Crystal record: TiAlBr2Cl4 (P-1)

TiAlBr2Cl4 was derived from TiGaF6 (R-3; itself a constructed crystal) by replacing F by Br, then replacing Ga by Al, then replacing 66.7% of the Br by Cl in an ordered pattern.

How was it computed?
Our DFT code relaxed the cell in r2SCAN, with our DFT code's soft PAW datasets, plane waves to 500 eV, Gaussian smearing of 0.1 eV. That geometry also served for the hybrid HSE06 (our DFT code).

Computing times, on virtual CPUs of a shared AMD EPYC server
Method | k-points | One run
r2SCAN (our DFT code) | 7×7×7 | 3.9 min on 6 CPUs
r2SCAN (VASP) | 7×7×7 | not given
r2SCAN-L (VASP) | 7×7×7 | not given
r2SCAN (our DFT code, second run) | 7×7×7 | 2.4 min on 2 CPUs
HSE06 (our DFT code) | 6×6×6 | 4.3 min on 8 CPUs
HSE06 (VASP) | 6×6×6 | not given
One run is the wall time to compute the 8-atom cell from scratch, at fixed geometry with those k-points, plus any analysis of its bands, orbitals and charges, which differs between methods. HSE06 (VASP) takes its exact exchange from every second k-point along each axis.

The formation energy's elemental references include the Br2 molecule. Bulk TiAlBr2Cl4 was computed with parallel spins. At its relaxed geometry under PBEsol, the lower of two antiparallel starts ends within 15 meV per magnetic atom, so the true order is left open.

Where are the atoms?
The crystal is triclinic (P-1). Its primitive cell in extended XYZ format, in Å:
8
Lattice="3.1052 1.8084 5.5464 -3.1339 1.6756 5.6051 -0.1281 -3.5746 5.6044" pbc="T T T"
Cl -0.906 1.708 9.868
Cl 0.749 -1.799 6.888
Cl 1.959 -0.197 9.726
Cl -2.116 0.107 7.03
Br -1.202 -1.861 9.819
Br 1.045 1.77 6.937
Ti -0.078 -0.045 8.378
Al 0 0 0

What does the calculation predict?
Property | Method and value
Band gap (eV) | r2SCAN gives 0.51, HSE06 gives 2.25
Formation energy (eV/atom) | r2SCAN gives −1.609
Spin moment per atom (μB) | r2SCAN gives 0.12, HSE06 gives 0.12
Volume per atom (Å³) | r2SCAN gives 23.15

In r2SCAN the valence edge is mainly Ti d; the conduction edge is mainly Ti d. PBEsol+DMFT in the program w2dynamics has no result, as its self-consistent loop didn't settle.

What is known of its stability?
At 0 K, the machine-learned potential MACE-MPA-0 finds no imaginary vibration in a supercell of 64 atoms. Its r2SCAN energy of mixing from TiAlBr6 and TiAlCl6 in the R-3 structure is −7 meV/atom.